Relaxed surfaces of C11Ta3Ti13O8K (P3m1)

Miller indices refer to the conventional cell with roughly a = 6.1 Å, c = 14.1 Å. A slab's termination, or an adsorbate's site, needn't be the most stable one. Unless it was free, the lattice is the bulk crystal's, which may come from another functional.

A (0001) slab (22 C, 2 K, 16 O, 6 Ta and 26 Ti atoms), relaxed in r2SCAN with the first 38 atoms held:
72
Lattice="6.084 0 0 0 10.5378 0 0 0 29.7245" pbc="T T F"
C 0 1.744 12.3
C 3.042 1.756 12.327
C 1.532 4.397 12.3
C 4.552 4.397 12.3
C 0 7.025 12.327
C 3.042 7.013 12.3
C 1.51 9.666 12.3
C 4.574 9.666 12.3
Ti 1.574 0.909 13.527
Ti 4.51 0.909 13.527
Ti 3.042 3.452 13.527
Ti 1.468 6.178 13.527
Ti 4.616 6.178 13.527
Ti 0 8.72 13.527
Ti 0 3.513 13.562
Ti 3.042 8.781 13.562
C 3.042 0.008 14.802
C 1.528 2.63 14.802
C 4.556 2.63 14.802
C 0 5.277 14.802
C 1.514 7.899 14.802
C 4.57 7.899 14.802
Ta 0 1.781 16.105
Ti 3.042 1.756 16.061
Ta 1.499 4.378 16.105
Ta 4.585 4.378 16.105
Ti 0 7.025 16.061
Ta 3.042 7.05 16.105
Ta 1.543 9.647 16.105
Ta 4.541 9.647 16.105
C 1.532 0.884 17.394
C 4.552 0.884 17.394
C 0 3.513 17.377
C 3.042 3.5 17.394
C 1.51 6.153 17.394
C 4.574 6.153 17.394
C 0 8.769 17.394
C 3.042 8.781 17.377
K 0 0.003 8.056
O 1.523 0.874 10.043
O 4.561 0.874 10.043
O 0 8.787 10.045
O 0 3.503 10.076
O 3.042 3.482 10.084
O 1.5 6.164 10.085
O 4.584 6.164 10.085
O 3.042 8.793 10.064
Ti 1.518 2.645 10.997
Ti 4.566 2.645 10.997
Ti 0 5.26 10.984
Ti 1.53 7.902 10.992
Ti 4.554 7.902 10.992
Ti 3.042 10.533 11.001
Ti 3.042 5.269 11.069
Ti 0 0.001 11.169
Ti 3.042 5.27 18.58
Ti 3.042 0.021 18.665
Ti 1.534 2.624 18.661
Ti 4.55 2.624 18.661
Ti 0 5.277 18.664
Ti 1.507 7.897 18.664
Ti 4.577 7.897 18.664
Ti 0 10.536 18.739
O 0 1.746 19.611
O 3.042 1.767 19.63
O 1.549 4.412 19.645
O 4.535 4.412 19.645
O 0 7.014 19.644
O 3.042 6.986 19.641
O 1.507 9.663 19.608
O 4.577 9.663 19.608
K 3.042 5.267 21.667

A (01-12) slab (33 C, 3 K, 24 O, 9 Ta and 39 Ti atoms), relaxed in r2SCAN with the first 36 atoms held:
108
Lattice="6.084 0 0 0 17.6544 0 0 0 26.486" pbc="T T F"
Ti 1.533 7.839 12.007
Ti 4.551 7.839 12.007
Ta 1.499 4.736 12.133
Ta 4.585 4.736 12.133
C 0 6.274 12.069
C 3.042 6.294 12.068
O 3.042 9.13 12.132
Ti 1.468 1.594 12.229
Ti 4.616 1.594 12.229
C 0 3.154 12.19
O 0 9.145 12.158
K 0 12.035 12.161
O 0 14.919 12.215
O 3.042 14.926 12.198
C 0 0.125 12.265
C 3.042 0.11 12.291
Ti 1.528 16.18 12.356
Ti 4.556 16.18 12.356
Ti 0 9.378 14.137
Ti 3.042 9.399 14.104
Ta 0 6.286 14.217
C 1.532 7.856 14.167
C 4.552 7.856 14.167
O 1.496 10.691 14.236
O 4.588 10.691 14.236
Ti 0 3.213 14.346
C 1.528 4.734 14.314
C 4.556 4.734 14.314
Ti 3.042 6.266 14.263
O 1.514 16.484 14.318
O 4.57 16.484 14.318
Ti 3.042 0.214 14.387
C 1.532 1.672 14.39
C 4.552 1.672 14.39
Ti 3.042 3.221 14.416
Ti 0 0.105 14.479
C 0 3.038 7.719
C 3.042 0.039 7.762
C 3.042 3.049 7.842
O 0 12.103 7.835
O 0 5.892 7.893
O 3.042 5.868 7.896
O 3.042 12.047 7.905
Ta 1.56 1.591 7.981
Ta 4.524 1.591 7.981
Ti 1.505 4.635 7.955
Ti 4.579 4.635 7.955
C 0 14.799 8.023
C 3.042 14.718 8.058
Ti 1.592 16.087 8.072
Ti 4.492 16.087 8.072
Ti 1.519 13.11 8.218
Ti 4.565 13.11 8.218
K 3.042 9.612 8.986
C 1.502 4.698 9.943
C 4.581 4.698 9.943
Ti 3.042 6.238 9.928
Ti 0 6.253 9.9
O 1.553 7.564 9.988
O 4.531 7.564 9.988
C 1.512 1.569 10.055
C 4.572 1.569 10.055
Ti 0 3.1 10.086
Ta 3.042 3.115 10.055
O 1.495 13.304 10.064
O 4.589 13.304 10.064
C 1.53 16.172 10.146
C 4.554 16.172 10.146
Ti 0 0.077 10.171
Ti 3.042 0.068 10.175
Ti 0 14.762 10.207
Ti 3.042 14.693 10.273
Ti 1.512 10.921 16.23
Ti 4.572 10.921 16.23
Ta 1.53 7.857 16.345
Ta 4.553 7.857 16.345
C 0 9.428 16.342
C 3.042 9.414 16.324
O 0 0.418 16.44
Ti 1.557 4.782 16.425
Ti 4.527 4.782 16.425
C 3.042 6.306 16.449
O 0 12.271 16.391
O 3.042 12.286 16.432
O 3.042 0.41 16.455
C 0 3.29 16.515
C 3.042 3.28 16.491
Ti 1.52 1.668 16.6
Ti 4.564 1.668 16.6
K 3.042 15.312 16.65
Ti 0 12.552 18.235
Ti 3.042 12.471 18.285
Ti 0 9.444 18.42
Ta 3.042 9.443 18.43
C 1.511 10.9 18.43
C 4.573 10.9 18.43
O 1.535 2.048 18.515
O 4.549 2.048 18.515
Ti 0 3.389 18.496
Ti 3.042 3.36 18.526
Ti 3.042 6.356 18.501
O 1.535 13.577 18.542
O 4.549 13.577 18.542
C 1.513 4.866 18.637
C 4.571 4.866 18.637
C 1.507 7.885 18.602
C 4.577 7.885 18.602
Ti 0 6.4 18.667

A (01-12) slab (33 C, 3 K, 24 O, 9 Ta and 39 Ti atoms), relaxed in r2SCAN with the first 36 atoms held:
108
Lattice="6.084 0 0 0 17.6544 0 0 0 26.4941" pbc="T T F"
Ti 3.042 6.233 12.041
Ti 0 6.254 12.007
Ta 3.042 3.142 12.12
C 1.51 4.711 12.071
C 4.574 4.711 12.071
O 1.546 7.546 12.14
O 4.538 7.546 12.14
Ti 3.042 0.068 12.25
C 1.514 1.589 12.218
C 4.57 1.589 12.218
Ti 0 3.121 12.167
O 1.528 13.339 12.221
O 4.556 13.339 12.221
Ti 0 0.076 12.319
Ti 0 14.724 12.291
C 1.51 16.181 12.294
C 4.574 16.181 12.294
Ti 3.042 14.614 12.382
Ti 1.533 7.839 14.138
Ti 4.551 7.839 14.138
C 0 6.274 14.2
C 3.042 6.294 14.199
C 0 3.154 14.321
Ta 1.499 4.736 14.264
Ta 4.585 4.736 14.264
O 0 9.145 14.289
O 3.042 9.13 14.263
K 0 12.035 14.292
O 0 14.919 14.345
O 3.042 14.926 14.329
C 0 0.125 14.396
C 3.042 0.11 14.422
Ti 1.468 1.594 14.36
Ti 4.616 1.594 14.36
Ti 1.528 16.18 14.487
Ti 4.556 16.18 14.487
C 1.524 1.525 7.792
C 4.56 1.525 7.792
Ti 0 3.021 7.947
O 1.523 4.34 7.948
O 4.561 4.34 7.948
O 1.535 10.509 7.904
O 4.549 10.509 7.904
C 1.519 16.147 7.913
C 4.565 16.147 7.913
Ta 0 17.63 7.908
Ti 3.042 3.027 7.952
Ti 3.042 17.602 7.974
C 1.523 13.185 8.075
C 4.561 13.185 8.075
Ti 0 14.605 8.104
Ti 3.042 14.582 8.073
Ti 0 11.528 8.232
Ti 3.042 11.612 8.181
K 3.042 8.744 9.741
Ti 1.509 4.697 9.884
Ti 4.575 4.697 9.884
C 0 3.121 9.958
C 3.042 3.104 9.987
O 0 5.976 10.03
O 3.042 5.991 10.046
O 3.042 11.758 10.043
Ta 1.536 1.545 10.056
Ta 4.548 1.545 10.056
O 0 11.773 10.078
C 3.042 17.643 10.052
C 0 14.64 10.167
C 3.042 14.628 10.182
Ti 1.582 16.122 10.156
Ti 4.502 16.122 10.156
Ti 1.521 13.112 10.259
Ti 4.563 13.112 10.259
Ti 0 9.315 16.213
Ti 3.042 9.335 16.199
C 1.539 7.876 16.342
C 4.545 7.876 16.342
Ti 0 3.233 16.427
Ta 0 6.277 16.358
Ti 3.042 6.263 16.359
O 1.483 10.741 16.437
O 4.601 10.741 16.437
Ti 3.042 0.189 16.506
C 1.516 1.673 16.514
C 4.568 1.673 16.514
Ti 3.042 3.262 16.477
C 1.534 4.746 16.456
C 4.55 4.746 16.456
O 1.53 16.455 16.468
O 4.553 16.455 16.468
Ti 0 0.106 16.588
K 3.042 14.563 17.729
Ti 1.509 10.95 18.279
Ti 4.575 10.95 18.279
Ta 1.567 7.909 18.42
Ta 4.517 7.909 18.42
Ti 1.517 1.734 18.513
Ti 4.567 1.734 18.513
Ti 1.576 4.711 18.528
Ti 4.508 4.711 18.528
C 3.042 9.325 18.462
O 0 0.484 18.565
O 3.042 0.505 18.59
C 3.042 3.306 18.617
C 0 9.3 18.566
O 0 11.995 18.605
O 3.042 12.001 18.605
C 0 3.333 18.713
C 3.042 6.337 18.737

A (01-11) slab (33 C, 3 K, 24 O, 9 Ta and 39 Ti atoms), relaxed in r2SCAN with the first 39 atoms held:
108
Lattice="6.084 0 0 -3.042 15.1127 0 0 0 29.9757" pbc="T T F"
Ti 1.468 0.341 12.319
Ti 4.616 0.341 12.319
C 0 1.85 12.718
Ta 1.499 3.386 13.107
Ta 4.585 3.386 13.107
C 0 4.88 13.474
C 3.042 4.899 13.48
O -1.528 12.216 13.552
O 1.528 12.216 13.552
Ti 1.533 6.4 13.853
Ti 4.551 6.4 13.853
Ti 0 13.526 14.006
Ti 3.042 13.395 14.063
O 3.042 7.604 14.335
O 0 7.611 14.363
C -1.51 14.925 14.416
C 1.51 14.925 14.416
Ti 0 1.304 14.804
Ti 3.042 1.292 14.874
C 1.528 2.773 15.199
C 4.556 2.773 15.199
K 0 10.385 15.174
Ta 0 4.291 15.54
Ti 3.042 4.258 15.579
C 1.532 5.812 15.932
C 4.552 5.812 15.932
O 0 13.139 16.033
O 3.042 13.15 16.019
Ti 0 7.281 16.329
Ti 3.042 7.311 16.302
Ti -1.528 14.31 16.521
Ti 1.528 14.31 16.521
O -1.496 8.514 16.791
O 1.496 8.514 16.791
C 0 0.737 16.902
C 3.042 0.758 16.881
Ti 1.574 2.178 17.257
Ti 4.51 2.178 17.257
C 3.042 3.687 17.657
C 3.042 0.327 7.651
Ta 1.585 1.581 8.232
Ta 4.499 1.581 8.232
C 0 3.047 8.356
C 3.042 3.001 8.579
O -1.534 10.527 8.729
O 1.534 10.527 8.729
Ti 1.501 4.48 9.084
Ti 4.583 4.48 9.084
Ti 0 11.43 9.264
Ti 3.042 11.548 9.267
O 0 5.7 9.383
O 3.042 5.689 9.361
C -1.538 13.079 9.536
C 1.538 13.079 9.536
Ti 0 14.46 9.7
Ti 3.042 14.431 9.884
K 3.042 8.459 10.074
C 1.507 0.931 10.187
C 4.577 0.931 10.187
Ti 0 2.369 10.696
Ta 3.042 2.394 10.697
C 1.501 3.949 11.001
C 4.583 3.949 11.001
O 3.042 11.241 11.103
O 0 11.258 11.124
Ti 3.042 5.438 11.445
Ti 0 5.466 11.405
Ti -1.498 12.518 11.611
Ti 1.498 12.518 11.611
O 1.552 6.67 11.833
O 4.532 6.67 11.833
C 0 14.014 11.932
C 3.042 14.015 11.943
Ta 1.536 5.242 18.076
Ta 4.548 5.242 18.076
C 3.042 6.736 18.461
C 0 6.768 18.47
O -1.535 14.048 18.512
O 1.535 14.048 18.512
Ti -1.506 8.226 18.738
Ti 1.506 8.226 18.738
Ti 3.042 0.131 18.94
Ti 0 0.24 18.874
C 1.521 1.664 19.34
C 4.563 1.664 19.34
O 0 9.512 19.258
O 3.042 9.505 19.298
Ti 0 3.211 19.744
Ti 3.042 3.19 19.674
C 1.511 4.659 20.213
C 4.573 4.659 20.213
K 3.042 12.296 20.167
Ti 0 6.294 20.528
Ta 3.042 6.271 20.555
C -1.508 7.657 20.89
C 1.508 7.657 20.89
O 3.042 15.041 21.017
O 0 15.052 21.002
Ti 3.042 9.227 21.133
Ti 0 9.302 21.1
Ti 1.52 1.108 21.249
Ti 4.564 1.108 21.249
O -1.538 10.215 21.666
O 1.538 10.215 21.666
C 0 2.637 21.855
C 3.042 2.615 21.875
Ti 1.532 3.915 22.08
Ti 4.552 3.915 22.08

A (01-11) slab (33 C, 3 K, 24 O, 9 Ta and 39 Ti atoms), relaxed in r2SCAN with the first 39 atoms held:
108
Lattice="6.084 0 0 -3.042 15.1127 0 0 0 29.9867" pbc="T T F"
C 0 1.85 12.33
Ta 1.499 3.386 12.718
Ta 4.585 3.386 12.718
C 0 4.88 13.086
C 3.042 4.899 13.092
O -1.528 12.216 13.163
O 1.528 12.216 13.163
Ti 1.533 6.4 13.465
Ti 4.551 6.4 13.465
Ti 0 13.526 13.617
Ti 3.042 13.395 13.674
O 3.042 7.604 13.946
O 0 7.611 13.975
C -1.51 14.925 14.028
C 1.51 14.925 14.028
Ti 0 1.304 14.416
Ti 3.042 1.292 14.486
C 1.528 2.773 14.811
C 4.556 2.773 14.811
K 0 10.385 14.786
Ta 0 4.291 15.152
Ti 3.042 4.258 15.191
C 1.532 5.812 15.544
C 4.552 5.812 15.544
O 0 13.139 15.645
O 3.042 13.15 15.631
Ti 0 7.281 15.94
Ti 3.042 7.311 15.914
Ti -1.528 14.31 16.133
Ti 1.528 14.31 16.133
O -1.496 8.514 16.403
O 1.496 8.514 16.403
C 0 0.737 16.514
C 3.042 0.758 16.493
Ti 1.574 2.178 16.869
Ti 4.51 2.178 16.869
C 3.042 3.687 17.268
Ta 1.543 5.222 17.657
Ta 4.541 5.222 17.657
Ta 1.512 1.607 7.88
Ta 4.572 1.607 7.88
C 0 2.996 8.09
C 3.042 2.996 8.095
O -1.538 10.545 8.298
O 1.538 10.545 8.298
Ti 1.52 4.475 8.703
Ti 4.564 4.475 8.703
Ti 3.042 11.537 8.843
Ti 0 11.445 8.875
O 0 5.699 8.983
O 3.042 5.706 9.003
C -1.518 13.091 9.127
C 1.518 13.091 9.127
Ti 0 14.417 9.489
Ti 3.042 14.429 9.459
C 1.508 0.912 9.767
C 4.576 0.912 9.767
K 3.042 8.465 9.755
Ti 0 2.393 10.306
Ta 3.042 2.393 10.285
C 1.507 3.954 10.618
C 4.577 3.954 10.618
O 0 11.225 10.716
O 3.042 11.229 10.68
Ti 3.042 5.429 11.047
Ti 0 5.476 11.003
Ti -1.517 12.497 11.239
Ti 1.517 12.497 11.239
O 1.55 6.673 11.445
O 4.534 6.673 11.445
C 0 13.983 11.531
C 3.042 13.991 11.543
Ti 1.463 0.336 11.907
Ti 4.621 0.336 11.907
C 0 6.727 18.029
C 3.042 6.724 18.054
O -1.53 14.043 18.109
O 1.53 14.043 18.109
Ti -1.486 8.199 18.378
Ti 1.486 8.199 18.378
Ti 0 0.222 18.511
Ti 3.042 0.114 18.579
C 1.524 1.66 18.947
C 4.56 1.66 18.947
O 0 9.455 18.872
O 3.042 9.488 18.885
Ti 0 3.187 19.342
Ti 3.042 3.207 19.33
C 1.522 4.639 19.793
C 4.562 4.639 19.793
K 3.042 12.297 19.897
Ta 3.042 6.272 20.106
Ti 0 6.154 20.404
C -1.534 7.647 20.475
C 1.534 7.647 20.475
O 0 15.021 20.547
O 3.042 15.012 20.599
Ti 3.042 9.19 20.722
Ti 0 9.284 20.737
Ti 1.528 1.131 20.878
Ti 4.556 1.131 20.878
O -1.531 10.2 21.263
O 1.531 10.2 21.263
C 0 2.57 21.353
C 3.042 2.559 21.529
Ti 1.428 3.946 21.748
Ti 4.656 3.946 21.748
C 0 5.211 22.221
